Relaxed structures: Fm-3m K2SiF6(111) on P63/mmc MoTe2(0001)

3 cells of K2SiF6(111) on 7 of MoTe2(0001), with [2-1-1] along [5-4-10]; the film is strained by −3.1% and −3.1% in the plane and +2.5% along its normal. The learned potential PET-MAD placed the film on the substrate, for up to three pairs of terminations. DFT then relaxed up to 6 Å on each side of the interface, with the rest of the substrate held and the rest of the film rigid, and the same atoms of each slab alone.

The interface (72 F, 24 K, 28 Mo, 12 Si and 56 Te atoms), relaxed in r2SCAN+rVV10:
192
Lattice="-1.7729 9.2123 0 -7.0916 -6.1415 0 0 0 57.6" pbc="T T F"
Te -7.097 -2.047 6.528
Te -3.551 -2.047 6.528
Te -5.324 1.024 6.528
Te -1.778 1.024 6.528
Te -7.097 4.094 6.528
Te -3.551 4.094 6.528
Te -1.778 7.165 6.528
Mo -7.099 -4.094 8.318
Mo -5.326 -1.023 8.318
Mo -1.78 -1.023 8.318
Mo -7.099 2.048 8.318
Mo -3.553 2.048 8.318
Mo -5.326 5.119 8.318
Mo -1.78 5.119 8.318
Te -7.098 -2.047 10.112
Te -3.552 -2.047 10.112
Te -5.325 1.023 10.112
Te -1.779 1.023 10.112
Te -7.098 4.094 10.112
Te -3.552 4.094 10.112
Te -1.779 7.165 10.112
Te -7.092 -4.094 13.589
Te -5.319 -1.024 13.589
Te -1.773 -1.024 13.589
Te -7.092 2.047 13.589
Te -3.546 2.047 13.589
Te -5.319 5.118 13.589
Te -1.773 5.118 13.589
Mo -7.092 -2.047 15.385
Mo -3.546 -2.047 15.385
Mo -5.319 1.024 15.385
Mo -1.773 1.024 15.385
Mo -7.092 4.094 15.385
Mo -3.546 4.094 15.385
Mo -1.773 7.165 15.385
Te -7.092 -4.094 17.18
Te -5.319 -1.024 17.18
Te -1.773 -1.024 17.18
Te -7.092 2.047 17.18
Te -3.546 2.047 17.18
Te -5.319 5.118 17.18
Te -1.773 5.118 17.18
Te -7.092 -2.047 20.709
Te -3.546 -2.047 20.709
Te -5.319 1.024 20.709
Te -1.773 1.024 20.709
Te -7.092 4.094 20.709
Te -3.546 4.094 20.709
Te -1.773 7.165 20.709
Mo -7.092 -4.094 22.505
Mo -5.319 -1.024 22.505
Mo -1.773 -1.024 22.505
Mo -7.092 2.047 22.505
Mo -3.546 2.047 22.505
Mo -5.319 5.118 22.505
Mo -1.773 5.118 22.505
Te -7.092 -2.047 24.3
Te -3.546 -2.047 24.3
Te -5.319 1.024 24.3
Te -1.773 1.024 24.3
Te -7.092 4.094 24.3
Te -3.546 4.094 24.3
Te -1.773 7.165 24.3
Te -7.064 -4.093 27.762
Te -5.296 -1.02 27.761
Te -1.748 -1.022 27.768
Te -7.064 2.05 27.761
Te -3.521 2.054 27.763
Te -5.297 5.116 27.762
Te -1.749 5.12 27.759
Mo -3.531 -2.054 29.554
Mo -7.07 -2.046 29.552
Mo -5.295 1.028 29.556
Mo -1.747 1.035 29.555
Mo -7.067 4.091 29.559
Mo -3.522 4.101 29.556
Mo -1.737 7.16 29.555
Te -5.294 -1.018 31.343
Te -1.751 -1.023 31.318
Te -3.518 2.054 31.346
Te -7.063 -4.092 31.351
Te -7.063 2.046 31.359
Te -5.297 5.12 31.355
Te -1.748 5.119 31.354
K -6.654 -2.027 34.616
K -4.885 3.104 34.626
F -5.024 -4.179 34.792
F -4.009 -1.342 34.796
K -1.315 -0.995 34.754
F -5.587 0.48 34.761
F -3.223 0.933 34.799
F -0.295 1.499 34.845
F -7.576 2.759 34.831
F -2.245 3.784 34.776
F -3.813 5.607 34.793
F -1.45 6.061 34.814
Si -4.29 0.027 35.74
Si -6.053 -5.081 35.78
Si -2.506 5.136 35.751
F -5.341 -0.872 36.726
F -4.561 1.383 36.73
F -3.553 4.227 36.733
F -1.208 4.674 36.745
F -7.076 -5.981 36.803
F -6.304 -3.722 36.767
F -3.002 -0.418 36.766
F -6.509 3.689 36.757
F -2.769 6.477 36.77
K -3.69 -3.038 37.024
K -7.234 1.047 37.027
K -1.926 2.074 37.029
K -6.053 -5.089 39.249
K -4.28 0.029 39.249
K -2.508 5.147 39.249
F -5.01 -2.662 39.485
F -2.701 -2.09 39.482
F -6.905 -0.281 39.484
F -1.586 0.743 39.484
F -6.247 2.004 39.482
F -3.238 2.456 39.485
F -0.928 3.028 39.482
F -5.132 4.837 39.484
F -1.465 7.574 39.485
Si -3.689 -3.042 40.471
Si -7.235 1.052 40.471
Si -1.917 2.076 40.471
F -4.679 -3.995 41.459
F -4.019 -1.708 41.459
F -8.225 0.1 41.459
F -5.915 0.673 41.46
F -2.906 1.123 41.459
F -0.596 1.696 41.46
F -7.565 2.386 41.459
F -2.247 3.409 41.459
F -4.142 5.791 41.46
K -6.644 -2.019 41.695
K -1.325 -0.995 41.695
K -4.871 3.099 41.695
K -3.69 -3.042 43.928
K -7.235 1.052 43.928
K -1.917 2.076 43.928
F -6.314 -3.352 44.163
F -5.656 -1.067 44.161
F -2.647 -0.615 44.164
F -0.337 -0.043 44.161
F -4.541 1.767 44.163
F -6.192 3.479 44.164
F -3.883 4.051 44.161
F -0.874 4.503 44.164
F -2.768 6.884 44.163
Si -6.644 -2.018 45.151
Si -1.325 -0.995 45.151
Si -4.871 3.1 45.151
F -7.634 -2.971 46.138
F -5.324 -2.398 46.139
F -2.315 -1.947 46.138
F -6.974 -0.685 46.138
F -1.656 0.339 46.138
F -5.861 2.147 46.138
F -3.551 2.72 46.139
F -5.201 4.433 46.138
F -1.778 7.838 46.139
K -6.053 -5.089 46.374
K -4.28 0.029 46.374
K -2.507 5.146 46.374
K -6.641 -2.021 48.612
K -1.322 -0.998 48.612
K -4.868 3.097 48.612
F -7.355 -4.645 48.913
F -5.013 -4.188 48.91
F -4.014 -1.325 48.91
F -5.582 0.473 48.913
F -3.24 0.93 48.91
F -7.56 2.769 48.91
F -2.241 3.793 48.91
F -3.809 5.591 48.913
F -1.467 6.048 48.91
Si -6.051 -5.092 49.904
Si -4.278 0.026 49.904
Si -2.505 5.144 49.904
F -7.097 -6.004 50.865
F -6.316 -3.733 50.867
F -5.324 -0.886 50.865
F -2.966 -0.426 50.865
F -4.543 1.385 50.867
F -6.512 3.668 50.865
F -3.552 4.232 50.865
F -1.194 4.692 50.865
F -2.77 6.503 50.867
K -3.686 -3.045 51.076
K -7.232 1.049 51.076
K -1.913 2.072 51.076

The strained slab of Fm-3m K2SiF6(111) alone (72 F, 24 K and 12 Si atoms), relaxed in r2SCAN+rVV10:
108
Lattice="-1.7729 9.2123 0 -7.0916 -6.1415 0 0 0 30.24" pbc="T T F"
K -6.637 -2.018 6.885
K -1.318 -0.994 6.885
K -4.864 3.1 6.885
F -7.359 -4.635 7.083
F -4.997 -4.178 7.081
F -4.01 -1.334 7.083
F -5.586 0.483 7.083
F -3.224 0.939 7.081
F -7.555 2.76 7.083
F -2.237 3.784 7.083
F -3.813 5.601 7.083
F -1.452 6.057 7.081
Si -6.046 -5.088 8.041
Si -4.273 0.03 8.041
Si -2.5 5.148 8.042
F -7.086 -5.991 9.039
F -6.307 -3.734 9.037
F -5.313 -0.873 9.039
F -2.97 -0.419 9.037
F -4.535 1.384 9.037
F -6.515 3.676 9.037
F -3.54 4.245 9.039
F -1.197 4.699 9.037
F -2.762 6.502 9.037
K -3.681 -3.04 9.324
K -7.227 1.054 9.324
K -1.909 2.078 9.324
K -6.043 -5.084 11.558
K -4.27 0.033 11.558
K -2.497 5.152 11.558
F -5 -2.658 11.794
F -2.691 -2.085 11.791
F -6.894 -0.276 11.793
F -1.576 0.748 11.793
F -8.546 1.437 11.794
F -6.236 2.009 11.791
F -3.227 2.46 11.794
F -0.918 3.033 11.791
F -5.122 4.842 11.793
Si -3.679 -3.037 12.781
Si -7.225 1.057 12.781
Si -1.906 2.081 12.781
F -4.668 -3.99 13.768
F -4.009 -1.704 13.768
F -8.214 0.105 13.768
F -5.905 0.677 13.769
F -2.896 1.128 13.768
F -0.586 1.701 13.769
F -7.555 2.391 13.768
F -2.236 3.414 13.768
F -4.132 5.795 13.769
K -6.634 -2.014 14.004
K -1.315 -0.99 14.004
K -4.861 3.104 14.004
K -3.679 -3.037 16.238
K -7.225 1.057 16.238
K -1.906 2.081 16.238
F -6.303 -3.347 16.472
F -7.955 -1.634 16.474
F -5.645 -1.062 16.47
F -2.636 -0.61 16.474
F -0.327 -0.038 16.47
F -4.531 1.771 16.472
F -6.182 3.484 16.474
F -3.873 4.056 16.47
F -2.758 6.889 16.472
Si -6.634 -2.014 17.46
Si -1.315 -0.99 17.46
Si -4.861 3.104 17.46
F -7.623 -2.966 18.448
F -5.314 -2.393 18.448
F -2.305 -1.943 18.448
F -6.964 -0.68 18.448
F -1.645 0.343 18.448
F -5.85 2.152 18.448
F -3.541 2.725 18.448
F -5.191 4.438 18.448
F -1.768 7.843 18.448
K -6.043 -5.085 18.683
K -4.27 0.033 18.683
K -2.497 5.151 18.683
K -6.631 -2.017 20.921
K -1.312 -0.993 20.921
K -4.858 3.101 20.921
F -7.345 -4.64 21.222
F -5.003 -4.184 21.22
F -4.004 -1.32 21.219
F -5.572 0.478 21.222
F -3.23 0.934 21.22
F -7.55 2.774 21.219
F -2.231 3.797 21.219
F -3.799 5.596 21.222
F -1.457 6.052 21.22
Si -6.041 -5.087 22.213
Si -4.268 0.031 22.213
Si -2.495 5.149 22.213
F -7.087 -5.999 23.174
F -6.306 -3.728 23.177
F -5.314 -0.881 23.174
F -2.956 -0.421 23.175
F -4.533 1.39 23.177
F -6.502 3.673 23.175
F -3.541 4.237 23.174
F -1.183 4.697 23.175
F -2.76 6.508 23.177
K -3.676 -3.041 23.385
K -7.221 1.054 23.385
K -1.903 2.077 23.385
